Relaxed structures from a DFT study of a free-standing (101) film of 6 cation layers cut from tetragonal (P42/nmc) ZrO2; indexed on a 3.6 × 3.6 × 5.2 Å cell, bare, doped with 2 Y for Zr and 1 O vacancy per 45 Å² cell

They can include metastable forms, forms that only their symmetry keeps from distorting, and reference structures, such as a clean host or a free molecule. Many lattices were held, and may come from another functional. Learned potentials proposed many of the starting structures, and made any amorphous part.

A film (47 O, 2 Y and 22 Zr atoms), relaxed in r2SCAN+rVV10:
71
Lattice="7.1895 0 0 3.5947 6.3247 0 0 0 30.6" pbc="T T F"
O 3.676 0.29 7.011
O 7.268 0.291 7.009
O 5.439 3.786 7.216
O 9.033 3.787 7.215
Zr 3.648 4.736 7.831
Zr 7.243 4.735 7.833
Zr 1.814 1.477 7.947
Zr 5.409 1.476 7.951
O 3.629 2.362 8.516
O 7.226 2.362 8.516
O 5.452 5.925 8.765
O 9.049 5.923 8.769
O 3.651 4.516 9.918
O 7.244 4.516 9.92
O 1.835 1.732 10.173
O 5.43 1.734 10.172
Zr 3.632 2.63 10.766
Zr 7.228 2.628 10.771
Zr 5.435 5.755 10.822
Zr 9.03 5.752 10.827
O 3.638 0.307 11.403
O 7.233 0.306 11.4
O 5.441 3.86 11.669
O 9.036 3.86 11.674
O 3.645 2.434 12.861
O 7.228 2.43 12.863
O 5.438 6 13.153
O 9.031 6.007 13.166
Zr 3.634 0.559 13.738
Zr 7.24 0.554 13.744
Zr 5.438 3.702 13.746
Zr 9.04 3.701 13.764
O 3.648 4.559 14.345
O 7.234 4.553 14.348
O 1.843 1.823 14.625
O 5.429 1.825 14.642
O 3.582 0.372 15.812
O 7.274 0.38 15.809
O 9.04 3.948 16.099
O 5.441 3.962 16.14
Zr 1.848 1.627 16.704
Zr 5.445 1.702 16.709
Zr 3.644 4.829 16.724
Zr 7.253 4.824 16.681
O 3.631 2.493 17.325
O 7.258 2.514 17.327
O 9.036 6.101 17.479
O 5.39 6.128 17.674
O 3.535 4.641 18.788
O 7.288 4.697 18.753
O 5.458 1.853 19.038
O 1.839 1.909 19.265
Zr 9.031 5.936 19.519
Zr 3.693 2.762 19.749
Zr 7.216 2.837 19.681
Zr 5.449 5.963 19.813
O 3.747 0.452 20.392
O 5.447 3.977 20.404
O 7.104 0.392 20.481
O 8.952 4.272 20.702
O 7.292 2.646 21.719
O 3.586 2.704 21.793
O 5.429 6.01 21.947
Y 5.461 3.814 22.616
Zr 7.337 0.735 22.671
Zr 8.996 3.729 22.69
Y 3.582 0.683 22.813
O 3.307 5.043 23.23
O 5.575 1.497 23.346
O 7.44 4.817 23.361
O 1.712 1.794 23.591

A film (47 O, 2 Y and 22 Zr atoms), relaxed in r2SCAN+rVV10:
71
Lattice="7.1895 0 0 3.5947 6.3247 0 0 0 30.5" pbc="T T F"
O 3.604 0.267 6.98
O 7.164 0.266 6.979
O 5.388 3.771 7.178
O 8.982 3.753 7.187
Zr 3.594 4.711 7.799
Zr 7.182 4.71 7.799
Zr 5.39 1.431 7.914
Zr 1.797 1.469 7.924
O 3.596 2.34 8.485
O 7.181 2.338 8.485
O 5.385 5.903 8.726
O 8.981 5.891 8.743
O 3.595 4.492 9.888
O 7.179 4.492 9.887
O 1.794 1.71 10.135
O 5.388 1.696 10.146
Zr 3.596 2.604 10.737
Zr 7.182 2.604 10.737
Zr 5.388 5.718 10.781
Zr 8.983 5.729 10.805
O 3.581 0.277 11.377
O 7.195 0.278 11.376
O 5.388 3.832 11.637
O 8.982 3.827 11.634
O 3.602 2.407 12.829
O 7.175 2.407 12.829
O 5.387 5.943 13.136
O 8.982 5.982 13.115
Zr 3.58 0.524 13.702
Zr 7.195 0.524 13.702
Zr 5.387 3.692 13.736
Zr 8.981 3.654 13.716
O 3.565 4.528 14.326
O 7.209 4.528 14.325
O 1.793 1.785 14.572
O 5.387 1.772 14.579
O 3.512 0.336 15.787
O 7.262 0.336 15.787
O 5.387 3.996 16.03
O 8.981 3.85 16.092
Zr 5.386 1.574 16.607
Zr 1.792 1.608 16.682
Zr 3.565 4.764 16.679
Zr 7.208 4.764 16.679
O 3.655 2.506 17.204
O 7.117 2.506 17.203
O 8.982 6.006 17.401
O 5.387 6.032 17.652
O 5.386 1.672 18.93
O 1.791 2.128 18.884
O 3.394 4.594 18.851
O 7.379 4.593 18.851
Zr 3.644 2.618 19.554
Zr 7.127 2.618 19.554
Zr 8.98 5.958 19.567
Zr 5.384 5.724 19.707
O 3.525 0.509 20.138
O 7.245 0.509 20.14
O 5.385 3.761 20.368
O 3.219 2.797 21.495
O 7.552 2.797 21.495
O 8.98 5.548 21.589
O 5.385 5.842 21.792
Y 3.558 0.608 22.534
Y 7.213 0.608 22.534
Zr 5.386 3.829 22.581
Zr 8.98 3.657 22.814
O 5.385 1.827 23.042
O 3.652 4.582 23.422
O 7.119 4.583 23.422
O 1.791 1.753 23.521

A film (47 O, 2 Y and 22 Zr atoms), relaxed in r2SCAN+rVV10:
71
Lattice="7.1895 0 0 3.5947 6.3247 0 0 0 30.6" pbc="T T F"
O 3.677 0.217 7.023
O 7.238 0.225 7.032
O 5.414 3.726 7.226
O 9.011 3.709 7.235
Zr 3.629 4.665 7.847
Zr 7.217 4.666 7.849
Zr 1.782 1.425 7.971
Zr 5.381 1.388 7.963
O 3.609 2.29 8.534
O 7.195 2.299 8.534
O 9.026 5.847 8.792
O 5.436 5.861 8.775
O 3.637 4.447 9.933
O 7.219 4.449 9.938
O 1.809 1.668 10.184
O 5.407 1.655 10.195
Zr 3.611 2.56 10.784
Zr 7.198 2.561 10.787
Zr 5.412 5.678 10.83
Zr 9.005 5.688 10.853
O 3.606 0.237 11.424
O 7.217 0.234 11.423
O 5.42 3.791 11.686
O 9.017 3.787 11.683
O 3.629 2.365 12.877
O 7.204 2.365 12.878
O 5.414 5.904 13.183
O 9.007 5.941 13.168
Zr 3.604 0.485 13.755
Zr 7.222 0.482 13.755
Zr 9.013 3.615 13.764
Zr 5.415 3.651 13.779
O 3.598 4.485 14.374
O 7.235 4.484 14.377
O 1.822 1.748 14.623
O 5.411 1.735 14.63
O 3.524 0.299 15.837
O 7.296 0.297 15.827
O 9.016 3.807 16.141
O 5.415 3.942 16.097
Zr 1.826 1.576 16.733
Zr 5.414 1.562 16.659
Zr 3.599 4.731 16.734
Zr 7.244 4.722 16.718
O 3.677 2.459 17.288
O 7.161 2.456 17.265
O 9.008 5.979 17.414
O 5.385 6.01 17.707
O 3.401 4.567 18.892
O 7.419 4.557 18.855
O 5.437 1.631 18.989
O 1.818 2.078 19.014
Zr 7.15 2.606 19.629
Zr 9.002 5.901 19.557
Zr 3.696 2.585 19.668
Zr 5.403 5.737 19.76
O 3.56 0.488 20.179
O 7.242 0.458 20.348
O 5.423 3.765 20.306
O 8.861 5.228 21.431
O 7.518 2.737 21.605
O 3.419 2.714 21.681
O 5.455 5.798 21.853
Y 3.682 0.437 22.594
Zr 7.398 0.569 22.613
Y 5.454 3.69 22.627
Zr 9 3.721 22.857
O 5.612 1.437 23.098
O 3.488 4.907 23.412
O 1.705 1.596 23.515
O 7.35 4.643 23.577

A film (47 O, 2 Y and 22 Zr atoms), relaxed in r2SCAN+rVV10:
71
Lattice="7.1895 0 0 3.5947 6.3247 0 0 0 30.7" pbc="T T F"
O 3.803 0.99 7.013
O 9.198 4.109 7.039
O 7.233 0.601 7.296
O 5.437 3.774 7.3
Zr 5.467 1.724 7.911
Zr 3.675 4.892 7.904
Zr 2.013 1.589 7.998
Zr 7.392 4.731 8.005
O 7.546 2.822 8.594
O 5.77 6.002 8.594
O 3.516 2.762 8.83
O 8.886 5.936 8.813
O 5.624 1.844 9.987
O 3.822 5.025 9.968
O 1.755 1.549 10.257
O 7.149 4.701 10.252
Zr 3.697 2.686 10.881
Zr 7.296 2.691 10.859
Zr 5.499 5.859 10.857
Zr 9.089 5.857 10.866
O 3.853 0.691 11.462
O 9.255 3.864 11.47
O 7.082 0.542 11.741
O 5.277 3.716 11.744
O 7.404 2.8 12.938
O 5.602 5.983 12.94
O 3.465 2.563 13.24
O 8.864 5.742 13.228
Zr 7.222 0.538 13.811
Zr 3.631 0.566 13.84
Zr 5.421 3.703 13.824
Zr 9.02 3.745 13.819
O 5.601 1.712 14.428
O 3.797 4.875 14.409
O 1.63 1.505 14.724
O 7.022 4.668 14.692
O 3.782 0.569 15.905
O 9.121 3.852 15.882
O 6.978 0.388 16.223
O 5.2 3.592 16.178
Zr 1.718 1.506 16.781
Zr 5.364 1.602 16.79
Zr 3.551 4.722 16.807
Zr 7.179 4.706 16.762
O 7.322 2.715 17.356
O 5.537 5.851 17.427
O 3.362 2.499 17.548
O 8.738 5.611 17.778
O 5.437 1.713 18.842
O 3.711 4.674 18.892
O 1.572 1.437 19.104
O 6.903 4.531 19.368
Zr 3.5 2.512 19.597
Zr 5.266 5.782 19.759
Zr 7.071 2.513 19.886
Zr 8.886 5.59 19.892
O 6.961 0.356 20.485
O 3.624 0.621 20.524
O 9.117 3.574 20.492
O 4.896 3.273 20.843
O 5.402 5.625 21.797
O 7.126 2.571 21.922
O 8.81 5.617 22.026
Zr 3.481 0.245 22.747
Y 7.115 0.374 22.703
Zr 5.344 3.604 22.806
Y 8.843 3.598 22.919
O 4.984 1.626 23.342
O 1.955 1.426 23.396
O 3.648 4.451 23.481
O 6.952 4.684 23.687

A film (47 O, 2 Y and 22 Zr atoms), relaxed in r2SCAN+rVV10:
71
Lattice="7.1895 0 0 3.5947 6.3247 0 0 0 30.5" pbc="T T F"
O 3.52 0.26 6.997
O 7.114 0.262 6.991
O 5.359 3.754 7.198
O 8.946 3.759 7.194
Zr 3.551 4.706 7.815
Zr 7.147 4.703 7.811
Zr 1.793 1.442 7.931
Zr 5.386 1.447 7.935
O 3.566 2.341 8.487
O 7.168 2.329 8.51
O 5.33 5.893 8.748
O 8.938 5.89 8.749
O 3.553 4.485 9.909
O 7.135 4.489 9.895
O 5.355 1.705 10.148
O 1.779 1.694 10.157
Zr 3.565 2.599 10.748
Zr 7.165 2.597 10.749
Zr 5.361 5.721 10.81
Zr 8.953 5.716 10.805
O 3.569 0.262 11.409
O 7.15 0.292 11.362
O 8.929 3.827 11.646
O 5.364 3.818 11.653
O 3.533 2.408 12.828
O 7.171 2.404 12.864
O 8.973 5.944 13.147
O 5.339 5.97 13.124
Zr 3.566 0.518 13.723
Zr 7.153 0.524 13.707
Zr 5.36 3.66 13.73
Zr 8.95 3.664 13.747
O 7.137 4.557 14.294
O 3.577 4.491 14.386
O 1.807 1.761 14.614
O 5.306 1.785 14.584
O 7.117 0.369 15.743
O 3.604 0.333 15.834
O 8.905 3.91 16.049
O 5.408 3.855 16.116
Zr 1.761 1.596 16.666
Zr 5.355 1.62 16.678
Zr 3.565 4.774 16.662
Zr 7.153 4.78 16.684
O 3.528 2.528 17.238
O 7.183 2.419 17.376
O 5.261 6.031 17.473
O 9.078 6.01 17.502
O 3.489 4.577 18.846
O 7.229 4.742 18.766
O 5.202 1.679 19.005
O 1.918 1.742 19.258
Zr 8.951 5.828 19.535
Zr 3.605 2.718 19.743
Y 7.143 2.67 19.733
Y 5.387 5.867 19.687
O 5.349 3.819 20.549
O 3.829 0.258 20.742
O 6.928 0.368 20.653
O 8.943 4.047 20.779
O 3.652 2.586 21.943
O 7.017 2.6 22.106
O 5.335 5.845 22.085
Zr 5.336 3.873 22.509
Zr 3.506 0.56 22.718
Zr 7.204 0.592 22.698
Zr 8.931 3.612 22.739
O 3.372 4.791 23.305
O 7.325 4.824 23.32
O 5.349 0.92 23.441
O 1.774 1.626 23.509

A film (47 O, 2 Y and 22 Zr atoms), relaxed in r2SCAN+rVV10:
71
Lattice="7.1895 0 0 3.5947 6.3247 0 0 0 30.5" pbc="T T F"
O 3.614 0.3 6.998
O 7.214 0.301 7
O 5.416 3.79 7.201
O 9.012 3.801 7.196
Zr 3.618 4.743 7.816
Zr 7.215 4.743 7.816
Zr 1.823 1.474 7.936
Zr 5.419 1.488 7.939
O 3.616 2.372 8.503
O 7.219 2.374 8.502
O 5.416 5.929 8.753
O 9.009 5.93 8.751
O 3.626 4.525 9.905
O 7.208 4.525 9.906
O 5.418 1.744 10.149
O 1.822 1.73 10.161
Zr 3.618 2.636 10.751
Zr 7.217 2.636 10.751
Zr 5.418 5.757 10.817
Zr 9.013 5.755 10.806
O 3.629 0.316 11.389
O 7.207 0.314 11.39
O 9.013 3.864 11.645
O 5.417 3.854 11.658
O 7.234 2.442 12.849
O 3.604 2.442 12.85
O 5.419 6.012 13.123
O 9.012 5.982 13.152
Zr 3.624 0.558 13.721
Zr 7.212 0.557 13.721
Zr 5.418 3.686 13.739
Zr 9.012 3.704 13.743
O 3.64 4.568 14.337
O 7.196 4.567 14.339
O 1.823 1.796 14.603
O 5.42 1.814 14.598
O 3.636 0.393 15.802
O 7.202 0.392 15.803
O 9.014 3.93 16.02
O 5.418 3.895 16.119
Zr 1.824 1.638 16.648
Zr 5.419 1.65 16.716
Zr 3.616 4.806 16.668
Zr 7.222 4.806 16.667
O 3.57 2.543 17.308
O 7.268 2.544 17.307
O 9.013 5.977 17.454
O 5.42 6.058 17.501
O 3.645 4.81 18.807
O 7.193 4.809 18.807
O 5.419 1.645 18.937
O 1.824 1.571 19.282
Zr 9.014 5.895 19.512
Zr 5.42 5.868 19.592
Y 3.643 2.705 19.754
Y 7.195 2.705 19.754
O 5.419 3.95 20.52
O 3.851 0.342 20.67
O 6.986 0.342 20.67
O 9.014 4.06 20.753
O 5.419 5.951 21.986
O 3.784 2.644 22.084
O 7.055 2.644 22.084
Zr 5.419 3.989 22.498
Zr 3.571 0.637 22.69
Zr 7.267 0.637 22.69
Zr 9.014 3.665 22.729
O 3.474 4.864 23.29
O 7.364 4.864 23.29
O 5.419 0.859 23.429
O 1.824 1.685 23.502

A film (47 O, 2 Y and 22 Zr atoms), relaxed in r2SCAN+rVV10:
71
Lattice="7.1895 0 0 3.5947 6.3247 0 0 0 30.5" pbc="T T F"
O 3.579 0.244 7.037
O 7.159 0.243 7.015
O 5.404 3.738 7.221
O 8.983 3.734 7.223
Zr 3.595 4.688 7.843
Zr 7.189 4.679 7.837
Zr 1.828 1.427 7.966
Zr 5.417 1.415 7.963
O 3.608 2.332 8.509
O 7.201 2.304 8.547
O 5.367 5.869 8.774
O 8.994 5.863 8.778
O 3.594 4.465 9.946
O 7.183 4.473 9.919
O 1.825 1.671 10.177
O 5.385 1.67 10.177
Zr 3.607 2.579 10.77
Zr 7.199 2.573 10.775
Zr 5.398 5.686 10.836
Zr 8.992 5.686 10.84
O 7.195 0.279 11.381
O 3.6 0.232 11.454
O 5.422 3.787 11.672
O 8.957 3.789 11.671
O 3.597 2.397 12.847
O 7.193 2.377 12.903
O 5.365 5.912 13.151
O 9.023 5.912 13.151
Zr 3.599 0.489 13.726
Zr 7.195 0.492 13.721
Zr 5.397 3.616 13.775
Zr 8.99 3.616 13.774
O 7.193 4.541 14.31
O 3.599 4.459 14.441
O 1.871 1.713 14.603
O 5.325 1.714 14.603
O 7.193 0.349 15.764
O 3.599 0.302 15.876
O 5.452 3.812 16.075
O 8.935 3.812 16.075
Zr 1.812 1.503 16.694
Zr 5.384 1.503 16.694
Zr 3.598 4.729 16.675
Zr 7.193 4.722 16.673
O 3.598 2.506 17.27
O 7.193 2.386 17.362
O 5.267 5.922 17.5
O 9.119 5.922 17.499
O 7.193 4.598 18.759
O 1.859 1.728 18.954
O 5.337 1.728 18.954
O 3.598 4.514 19.05
Zr 7.193 2.621 19.493
Zr 3.599 2.566 19.637
Y 5.402 5.739 19.74
Y 8.984 5.739 19.74
O 3.598 0.548 20.489
O 7.193 0.714 20.694
O 5.727 3.575 20.729
O 8.658 3.575 20.73
O 3.598 2.668 21.851
O 5.513 5.799 22.149
O 8.873 5.8 22.148
Zr 3.598 0.715 22.47
Zr 7.192 0.402 22.713
Zr 5.368 3.726 22.714
Zr 9.017 3.726 22.714
O 1.619 1.699 23.287
O 5.577 1.699 23.288
O 7.193 4.089 23.46
O 3.598 4.722 23.485

A film (47 O, 2 Y and 22 Zr atoms), relaxed in r2SCAN+rVV10:
71
Lattice="7.1895 0 0 3.5947 6.3247 0 0 0 30.6" pbc="T T F"
O 3.254 0.314 6.978
O 9.033 3.975 7.227
O 7.184 0.45 7.275
O 5.332 3.785 7.307
Zr 3.568 4.763 7.898
Zr 1.842 1.398 8.039
Zr 7.211 4.86 7.964
Zr 5.562 1.713 8.108
O 7.274 2.662 8.595
O 3.608 2.389 8.676
O 8.748 6.08 8.817
O 5.476 5.884 8.925
O 3.465 4.682 9.917
O 5.552 1.763 10.24
O 7.23 4.633 10.206
O 1.71 1.692 10.25
Zr 3.594 2.683 10.787
Zr 7.254 2.738 10.926
Zr 8.989 5.8 10.899
Zr 5.438 5.826 10.994
O 3.619 0.557 11.448
O 5.213 3.845 11.632
O 7.204 0.331 11.671
O 9.149 3.802 11.667
O 3.61 2.543 13.034
O 7.191 2.862 13.084
O 5.7 5.711 13.288
O 8.71 5.706 13.283
Zr 5.284 3.646 13.8
Zr 9.117 3.644 13.813
Y 7.191 0.541 13.913
Zr 3.619 0.646 13.875
O 3.603 4.643 14.45
O 1.867 1.712 14.697
O 5.348 1.722 14.699
O 3.629 0.183 15.867
O 5.666 3.979 15.889
O 8.739 3.952 15.913
O 7.196 0.509 16.105
Y 3.611 4.737 16.791
Zr 5.448 1.526 16.856
Zr 1.739 1.551 16.851
Zr 7.197 4.772 16.986
O 3.603 2.466 17.262
O 7.189 2.545 17.547
O 5.465 6 17.758
O 8.94 5.987 17.765
O 7.195 4.612 19.048
O 3.612 4.585 19.055
O 1.831 1.829 19.159
O 5.368 1.823 19.161
Zr 3.6 2.687 19.811
Zr 7.194 2.671 19.83
Zr 5.392 5.786 19.878
Zr 8.993 5.786 19.882
O 7.191 0.439 20.436
O 3.598 0.398 20.491
O 5.45 3.889 20.734
O 8.954 3.89 20.73
O 3.608 2.538 21.858
O 7.209 2.496 21.916
O 9.011 6.049 22.102
O 5.372 6.055 22.1
Zr 3.587 0.645 22.681
Zr 7.18 0.615 22.682
Zr 5.402 3.692 22.813
Zr 8.998 3.69 22.812
O 3.603 4.639 23.443
O 7.196 4.659 23.42
O 1.87 1.796 23.622
O 5.373 1.792 23.614

A film (47 O, 2 Y and 22 Zr atoms), relaxed in r2SCAN+rVV10:
71
Lattice="7.1895 0 0 3.5947 6.3247 0 0 0 30.9" pbc="T T F"
O 9.079 4.18 6.998
O 3.73 0.624 7.254
O 5.378 3.591 7.325
O 7.165 0.54 7.354
Zr 5.419 1.629 7.924
Zr 3.559 4.74 8.02
Zr 1.855 1.361 8.13
Zr 7.383 4.719 8.052
O 7.554 2.759 8.722
O 5.544 5.762 8.689
O 3.344 2.702 8.772
O 8.963 5.73 8.962
O 5.501 1.793 9.938
O 3.762 4.776 10.172
O 1.743 1.372 10.296
O 7.114 4.648 10.316
Zr 3.657 2.584 10.836
Zr 7.212 2.592 10.907
Zr 5.46 5.69 10.953
Zr 9.03 5.666 11.025
O 3.813 0.58 11.541
O 9.108 3.632 11.54
O 7.005 0.527 11.733
O 5.331 3.529 11.712
O 3.539 2.506 13.103
O 5.645 5.672 13.116
O 7.256 2.844 13.223
O 8.696 5.512 13.289
Zr 3.633 0.547 13.835
Zr 5.289 3.563 13.827
Y 7.222 0.477 13.948
Zr 9.093 3.525 13.884
O 3.598 4.595 14.48
O 5.36 1.644 14.664
O 1.92 1.498 14.764
O 5.707 4.075 15.828
O 7.527 6.231 15.78
O 8.725 3.718 16.018
O 7.19 0.433 16.179
Zr 5.316 1.278 16.817
Y 3.628 4.609 16.77
Zr 1.617 1.627 16.897
O 3.599 2.313 16.973
Zr 7.177 4.683 17.07
O 6.953 2.508 17.585
O 5.638 6.078 17.837
O 8.964 5.779 17.861
O 4.001 4.24 18.916
O 1.797 2.218 19.054
O 5.143 1.662 19.223
O 7.207 4.532 19.245
Zr 7.001 2.482 19.768
Zr 5.28 5.552 19.861
O 7.168 0.342 19.972
Zr 8.805 5.899 19.954
Zr 3.492 2.662 20.051
O 3.333 0.441 20.576
O 5.465 3.672 20.918
O 9.39 4.188 20.983
O 7.655 2.296 21.747
O 5.353 0.239 22.103
O 5.118 5.912 22.124
O 3.623 2.486 22.203
Zr 3.295 0.458 22.688
Zr 8.999 3.582 22.905
Zr 5.205 3.819 22.944
Zr 7.085 0.788 23.009
O 7.212 4.749 23.299
O 3.424 4.7 23.671
O 1.839 1.619 23.802
O 5.945 2.2 23.902
